Relaxed surfaces of InTcFe2 (Cmcm)

Miller indices refer to the conventional cell with roughly a = 3.0 Å, b = 56.8 Å, c = 3.0 Å. A slab's termination, or an adsorbate's site, needn't be the most stable one. Unless it was free, the lattice is the bulk crystal's, which may come from another functional.

A (010) slab (8 Fe, 4 In and 4 Tc atoms, net moment 22.2 μB), relaxed in r2SCAN:
16
Lattice="2.9695 0 0 0 2.9905 0 0 0 40.0087" pbc="T T F"
In 2.227 0 7.193
In 2.227 0 10.184
Tc 0.742 1.495 12.237
Tc 2.227 0 13.669
Fe 0.742 1.495 15.264
Fe 2.227 0 16.595
Fe 0.742 1.495 17.968
Fe 2.227 0 19.332
Fe 0.742 1.495 20.677
Fe 2.227 0 22.041
Fe 0.742 1.495 23.414
Fe 2.227 0 24.745
Tc 0.742 1.495 26.34
Tc 2.227 0 27.772
In 0.742 1.495 29.825
In 0.742 1.495 32.815

A (131) slab (40 Fe, 20 In and 20 Tc atoms, net moment 111.2 μB), relaxed in r2SCAN with the first 32 atoms held:
80
Lattice="4.2144 0 0 1.0313 28.5575 0 0 0 25.6466" pbc="T T F"
Fe 3.706 14.48 10.804
Fe 1.599 15.836 10.954
Fe 3.706 17.2 11.106
Fe 1.599 18.525 11.254
In 3.721 0.873 11.408
Tc 3.706 20.107 11.43
Tc 1.599 21.54 11.59
In 3.721 3.845 11.739
In 3.706 23.547 11.813
Tc 1.614 5.851 11.963
Tc 3.721 7.285 12.122
In 3.706 26.518 12.144
Fe 1.614 8.866 12.298
Fe 3.721 10.191 12.446
Fe 1.614 11.556 12.598
Fe 3.721 12.911 12.749
Fe 1.614 14.247 12.898
Fe 3.721 15.602 13.049
Fe 1.614 16.967 13.201
Fe 3.721 18.292 13.348
In 1.629 0.64 13.503
Tc 1.614 19.873 13.524
Tc 3.721 21.307 13.684
In 1.629 3.612 13.833
In 1.614 23.313 13.907
Tc 3.736 5.618 14.057
Tc 1.629 7.052 14.217
In 1.614 26.285 14.238
Fe 3.736 8.633 14.393
Fe 1.629 9.958 14.54
Fe 3.736 11.323 14.692
Fe 1.629 12.678 14.843
In 3.708 5.207 6.718
In 3.728 2.46 7.79
Tc 1.6 6.622 7.859
Tc 3.708 7.857 8.019
Fe 1.602 9.396 8.128
Fe 3.711 10.667 8.368
Fe 1.605 12.008 8.509
Fe 3.711 13.361 8.649
Fe 1.599 14.705 8.799
Fe 3.702 16.08 8.931
Fe 1.593 17.457 9.103
In 1.631 0.731 9.159
Fe 3.699 18.766 9.171
In 1.587 23.506 9.229
In 1.6 4.194 9.395
Tc 1.592 20.356 9.389
Tc 3.699 21.646 9.566
In 1.648 26.483 9.83
Tc 3.712 6.095 9.855
Tc 1.606 7.566 10.121
Fe 3.714 9.112 10.225
Fe 1.607 10.419 10.382
Fe 3.713 11.795 10.557
Fe 1.604 13.138 10.685
Fe 3.731 14.02 14.961
Fe 1.621 15.363 15.09
Fe 3.728 16.739 15.265
Fe 1.62 18.046 15.421
Tc 3.728 19.592 15.526
In 3.686 0.675 15.817
Tc 1.623 21.063 15.792
Tc 1.636 5.512 16.081
Tc 3.743 6.802 16.257
In 3.735 22.964 16.251
In 3.747 3.652 16.418
Fe 1.635 8.392 16.476
Fe 3.742 9.702 16.543
In 3.704 26.428 16.488
Fe 1.633 11.078 16.715
Fe 3.736 12.454 16.847
Fe 1.624 13.797 16.997
Fe 3.73 15.151 17.138
Fe 1.623 16.491 17.279
Fe 3.733 17.762 17.518
Tc 1.626 19.301 17.627
Tc 3.735 20.536 17.788
In 1.607 24.698 17.857
In 1.626 21.951 18.928

A (021) slab (32 Fe, 16 In and 16 Tc atoms, net moment 87.5 μB), relaxed in r2SCAN with the first 26 atoms held:
64
Lattice="2.9905 0 0 1.4952 28.5369 0 0 0 26.3949" pbc="T T F"
In 2.99 0.395 11.129
Fe 1.495 13.933 11.052
Fe 1.495 16.654 11.337
In 2.99 3.368 11.44
Tc 1.495 19.563 11.641
Tc 2.99 6.811 11.8
In 1.495 23.006 12.002
Fe 2.99 9.72 12.104
In 1.495 25.979 12.313
Fe 2.99 12.441 12.389
Fe 2.99 15.135 12.671
Fe 2.99 17.826 12.953
Tc 1.495 5.222 13.127
Tc 2.99 20.843 13.268
Fe 1.495 8.239 13.442
Fe 1.495 10.93 13.724
Fe 1.495 13.624 14.006
In 2.99 0.086 14.082
Fe 1.495 16.345 14.29
In 2.99 3.059 14.393
Tc 1.495 19.254 14.595
Tc 2.99 6.502 14.753
In 1.495 22.697 14.955
Fe 2.99 9.411 15.058
Fe 2.99 12.132 15.343
In 1.495 25.67 15.266
Tc 1.495 5.857 7.415
Fe 1.495 8.919 7.72
Fe 1.495 11.595 7.967
In 2.99 0.596 8.104
Fe 1.495 14.268 8.221
In 2.99 3.616 8.341
Fe 1.495 16.965 8.469
Tc 2.99 7.159 8.819
In 1.495 23.138 8.82
Tc 1.495 19.73 8.922
Fe 2.99 10.033 9.218
In 1.495 26.227 9.157
Fe 2.99 12.74 9.482
Fe 2.99 15.441 9.739
Fe 2.99 18.088 10.029
Tc 1.495 5.521 10.184
Tc 2.99 21.197 10.307
Fe 1.495 8.536 10.534
Fe 1.495 11.236 10.822
Fe 2.99 14.829 15.573
Fe 2.99 17.529 15.861
Tc 1.495 4.868 16.088
Tc 2.99 20.544 16.211
Fe 1.495 7.977 16.366
Fe 1.495 10.624 16.656
Fe 1.495 13.325 16.913
Fe 1.495 16.032 17.177
In 1.495 28.375 17.238
Tc 2.99 6.335 17.473
In 2.99 2.927 17.575
Tc 1.495 18.906 17.576
Fe 2.99 9.1 17.926
In 1.495 22.449 18.054
Fe 2.99 11.797 18.174
In 1.495 25.469 18.291
Fe 2.99 14.47 18.428
Fe 2.99 17.146 18.675
Tc 2.99 20.208 18.98

A (041) slab (32 Fe, 16 In and 16 Tc atoms, net moment 89.3 μB), relaxed in r2SCAN with the first 28 atoms held:
64
Lattice="2.9905 0 0 1.4952 28.9967 0 0 0 27.2071" pbc="T T F"
Tc 1.495 5.215 11.284
Fe 2.99 12.472 11.286
In 2.99 0.008 11.712
Fe 2.99 15.123 11.841
Fe 1.495 8.184 11.906
In 1.495 23.021 11.976
In 2.99 2.935 12.324
Fe 2.99 17.772 12.395
Fe 1.495 10.833 12.46
In 1.495 25.947 12.589
Tc 2.99 6.323 13.033
Fe 1.495 13.484 13.015
Tc 2.99 20.74 13.016
Fe 2.99 9.185 13.632
Fe 1.495 16.162 13.575
Tc 1.495 4.607 14.191
Fe 2.99 11.864 14.192
Tc 1.495 19.025 14.174
In 1.495 28.397 14.618
Fe 2.99 14.514 14.747
Fe 1.495 7.576 14.812
In 1.495 22.413 14.883
In 2.99 2.327 15.231
Fe 2.99 17.163 15.301
Fe 1.495 10.225 15.366
In 1.495 25.339 15.495
Fe 1.495 12.876 15.921
Tc 2.99 20.132 15.923
Tc 2.99 7.576 7.505
Fe 2.99 10.391 7.921
Tc 1.495 5.836 8.425
Fe 2.99 13.009 8.479
In 2.99 0.516 8.726
In 1.495 23.428 8.912
Fe 2.99 15.643 9.043
Fe 1.495 8.841 9.055
In 2.99 3.535 9.214
In 1.495 26.514 9.481
Fe 1.495 11.436 9.589
Fe 2.99 18.316 9.616
Fe 1.495 14.088 10.133
Tc 2.99 6.936 10.152
Tc 2.99 21.343 10.191
Fe 1.495 16.771 10.686
Fe 2.99 9.796 10.781
Tc 1.495 19.64 11.222
Tc 2.99 5.708 15.985
Fe 1.495 15.551 16.426
Fe 2.99 8.576 16.521
Tc 1.495 4.005 17.016
Fe 2.99 11.26 17.074
Tc 1.495 18.412 17.055
Fe 1.495 7.032 17.591
Fe 2.99 13.912 17.618
In 1.495 27.83 17.727
In 1.495 21.813 17.993
Fe 1.495 9.704 18.164
Fe 2.99 16.506 18.152
In 2.99 1.919 18.295
In 1.495 24.832 18.481
Fe 1.495 12.339 18.729
Tc 2.99 19.512 18.782
Fe 1.495 14.957 19.286
Tc 1.495 17.771 19.702

A (110) slab (32 Fe, 16 In and 16 Tc atoms, net moment 87.3 μB), relaxed in r2SCAN with the first 26 atoms held:
64
Lattice="2.9695 0 0 0 28.4214 0 0 0 25.7103" pbc="T T F"
Fe 2.227 13.815 10.651
Fe 2.227 11.082 10.795
Tc 2.227 8.162 10.949
In 2.227 4.705 11.131
In 2.227 1.719 11.288
In 0.742 27.331 11.436
In 0.742 24.346 11.593
Tc 0.742 20.889 11.775
Fe 0.742 17.968 11.929
Fe 0.742 15.236 12.073
Fe 0.742 12.532 12.216
Fe 0.742 9.829 12.358
Tc 0.742 6.8 12.518
Tc 2.227 22.408 13.193
Fe 2.227 19.379 13.352
Fe 2.227 16.676 13.495
Fe 2.227 13.972 13.637
Fe 2.227 11.24 13.781
Tc 2.227 8.319 13.935
In 2.227 4.862 14.117
In 2.227 1.877 14.274
In 0.742 27.489 14.422
In 0.742 24.503 14.58
Tc 0.742 21.046 14.762
Fe 0.742 18.126 14.916
Fe 0.742 15.393 15.06
Tc 2.227 22.015 7.399
Fe 2.227 18.98 7.568
Fe 2.227 16.302 7.674
Fe 2.227 13.619 7.794
Fe 2.227 10.91 7.901
In 2.227 4.708 7.956
In 2.227 1.639 8.189
Tc 2.227 8.139 8.207
In 0.742 27.225 8.349
In 0.742 24.212 8.427
Tc 0.742 20.685 8.783
Fe 0.742 17.799 9.02
Fe 0.742 15.087 9.139
Fe 0.742 12.375 9.259
Fe 0.742 9.713 9.415
Tc 0.742 6.59 9.523
Tc 2.227 22.266 10.212
Fe 2.227 19.228 10.416
Fe 2.227 16.518 10.564
Fe 0.742 12.69 15.146
Fe 0.742 9.98 15.294
Tc 0.742 6.942 15.498
Tc 2.227 22.618 16.187
Fe 2.227 19.495 16.295
Fe 2.227 16.833 16.451
Fe 2.227 14.121 16.571
Fe 2.227 11.409 16.69
Tc 2.227 8.523 16.928
In 2.227 4.996 17.283
In 2.227 1.983 17.361
Tc 0.742 21.069 17.503
In 0.742 27.569 17.522
Fe 0.742 18.298 17.809
In 0.742 24.5 17.755
Fe 0.742 15.589 17.917
Fe 0.742 12.906 18.036
Fe 0.742 10.228 18.142
Tc 0.742 7.194 18.311

A (150) slab (32 Fe, 16 In and 16 Tc atoms, net moment 89.9 μB), relaxed in r2SCAN with the first 26 atoms held:
64
Lattice="2.9695 0 0 0 29.3502 0 0 0 27.7879" pbc="T T F"
Fe 0.742 17.039 11.554
Tc 2.227 9.884 11.892
Fe 2.227 21.356 11.963
In 0.742 26.622 12.122
Fe 0.742 14.42 12.244
Fe 2.227 18.739 12.652
In 2.227 6.537 12.774
Fe 0.742 11.803 12.933
Tc 0.742 23.275 13.004
Fe 2.227 16.12 13.342
In 2.227 3.646 13.536
Tc 0.742 8.87 13.706
Fe 0.742 20.447 13.749
Fe 2.227 13.474 14.039
Tc 2.227 25.051 14.082
In 0.742 0.925 14.252
Fe 0.742 17.801 14.446
Tc 2.227 10.646 14.784
Fe 2.227 22.117 14.855
In 0.742 27.384 15.014
Fe 0.742 15.182 15.135
Fe 2.227 19.5 15.544
In 2.227 7.299 15.666
Fe 0.742 12.565 15.825
Tc 0.742 24.037 15.896
Fe 2.227 16.882 16.234
Tc 0.742 21.723 7.515
Fe 0.742 18.955 8.078
In 0.742 28.81 8.259
Tc 2.227 23.498 8.366
Fe 0.742 16.365 8.768
In 0.742 25.855 9.015
Fe 2.227 20.568 9.151
Fe 0.742 13.753 9.463
In 2.227 5.993 9.698
Fe 2.227 17.994 9.805
Fe 0.742 11.101 10.182
Tc 0.742 22.534 10.168
In 2.227 2.956 10.474
Fe 2.227 15.365 10.479
Tc 0.742 8.119 10.907
Fe 0.742 19.69 10.92
In 0.742 0.168 11.242
Fe 2.227 12.71 11.169
Tc 2.227 24.333 11.202
In 2.227 4.403 16.546
Tc 0.742 9.588 16.586
Fe 0.742 21.211 16.619
Fe 2.227 14.231 16.868
Tc 2.227 25.801 16.881
In 0.742 1.614 17.314
Fe 0.742 18.556 17.309
Tc 2.227 11.387 17.62
Fe 2.227 22.82 17.605
Fe 0.742 15.926 17.983
In 0.742 27.928 18.09
Fe 2.227 20.167 18.324
Fe 0.742 13.353 18.636
In 2.227 8.066 18.772
Fe 2.227 17.555 19.02
Tc 0.742 10.423 19.422
In 2.227 5.111 19.529
Fe 2.227 14.966 19.71
Tc 2.227 12.197 20.273

A (061) slab (32 Fe, 16 In and 16 Tc atoms, net moment 90.1 μB), relaxed in r2SCAN with the first 30 atoms held:
64
Lattice="2.9905 0 0 1.4952 29.7472 0 0 0 28.1494" pbc="T T F"
In 1.495 25.96 11.529
Fe 1.495 16.125 11.554
Fe 2.99 11.787 11.748
In 2.99 2.194 11.85
Fe 1.495 7.459 11.946
Tc 1.495 18.915 12.43
Fe 2.99 14.371 12.559
Fe 1.495 10.041 12.757
Tc 2.99 5.496 12.886
Fe 2.99 16.953 13.37
In 1.495 22.218 13.466
Fe 1.495 12.625 13.568
Fe 2.99 8.287 13.762
In 1.495 28.199 13.788
Tc 1.495 3.676 13.871
Tc 2.99 19.847 14.278
Fe 1.495 15.236 14.387
In 1.495 25.07 14.362
Fe 2.99 10.897 14.582
In 2.99 1.305 14.683
Fe 1.495 6.57 14.779
Tc 1.495 18.026 15.263
Fe 2.99 13.481 15.393
Fe 1.495 9.152 15.59
Tc 2.99 4.607 15.72
Fe 2.99 16.063 16.203
In 1.495 21.328 16.3
Fe 1.495 11.736 16.401
Fe 2.99 7.397 16.595
In 1.495 27.31 16.621
Tc 2.99 7.321 7.48
In 2.99 0.248 7.975
Fe 2.99 10.04 8.193
Tc 1.495 5.52 8.256
In 2.99 3.137 8.787
Fe 2.99 12.588 9.008
Fe 1.495 8.378 9.176
Fe 2.99 15.162 9.819
Fe 1.495 10.915 9.959
Tc 2.99 6.373 10.1
In 1.495 22.918 10.468
Fe 2.99 17.779 10.666
Fe 1.495 13.507 10.756
In 1.495 29.03 10.846
Tc 1.495 4.534 11.045
Fe 2.99 9.169 10.985
Tc 2.99 20.715 11.54
Tc 1.495 2.807 16.609
Tc 2.99 18.988 17.105
Fe 1.495 14.353 17.164
In 1.495 24.239 17.303
Fe 2.99 10.016 17.393
Fe 1.495 5.744 17.483
In 2.99 0.605 17.682
Tc 1.495 17.15 18.049
Fe 2.99 12.607 18.19
Fe 1.495 8.361 18.33
Fe 2.99 15.145 18.973
Fe 1.495 10.934 19.142
In 1.495 20.385 19.362
Tc 2.99 18.002 19.893
Fe 1.495 13.482 19.957
In 1.495 23.274 20.174
Tc 1.495 16.201 20.669

A (130) slab (32 Fe, 16 In and 16 Tc atoms, net moment 89.4 μB), relaxed in r2SCAN with the first 28 atoms held:
64
Lattice="2.9695 0 0 0 28.7343 0 0 0 26.7557" pbc="T T F"
Fe 0.742 15.848 11.058
In 2.227 5.276 11.215
Tc 2.227 23.098 11.426
Fe 0.742 13.173 11.48
In 2.227 2.323 11.681
Fe 0.742 10.5 11.903
Fe 2.227 20.102 11.899
In 0.742 28.279 12.121
Fe 2.227 17.428 12.322
Tc 0.742 7.504 12.376
In 0.742 25.325 12.587
Fe 2.227 14.753 12.744
Tc 0.742 21.906 13.128
Fe 2.227 12.051 13.172
Tc 2.227 9.162 13.628
Fe 0.742 19.018 13.584
Fe 0.742 16.315 14.011
In 2.227 5.743 14.168
Fe 0.742 13.64 14.434
Tc 2.227 23.564 14.379
In 2.227 2.79 14.635
Fe 0.742 10.967 14.857
Fe 2.227 20.568 14.853
In 0.742 0.011 15.074
Tc 0.742 7.971 15.33
Fe 2.227 17.895 15.275
In 0.742 25.792 15.541
Fe 2.227 15.22 15.698
Tc 0.742 20.892 7.508
Fe 0.742 18.085 7.783
In 2.227 5.004 8.131
Fe 0.742 15.448 8.212
Tc 2.227 22.588 8.519
In 2.227 1.936 8.618
Fe 0.742 12.79 8.644
Fe 2.227 19.576 9.017
Fe 0.742 10.094 9.085
In 0.742 27.863 9.059
Fe 2.227 16.963 9.412
In 0.742 24.847 9.402
Tc 0.742 7.03 9.507
Fe 2.227 14.288 9.821
Fe 2.227 11.581 10.242
Tc 0.742 21.427 10.21
Tc 2.227 8.688 10.638
Fe 0.742 18.541 10.693
Fe 2.227 12.528 16.063
Tc 0.742 22.38 16.118
Tc 2.227 9.642 16.546
Fe 0.742 19.487 16.514
Fe 0.742 16.78 16.935
Tc 2.227 24.039 17.249
Fe 0.742 14.105 17.344
In 2.227 6.221 17.354
In 2.227 3.205 17.697
Fe 0.742 11.493 17.739
Fe 2.227 20.974 17.671
In 0.742 0.398 18.138
Fe 2.227 18.279 18.112
Tc 0.742 8.481 18.237
Fe 2.227 15.621 18.543
In 0.742 26.065 18.625
Fe 2.227 12.984 18.973
Tc 2.227 10.177 19.248
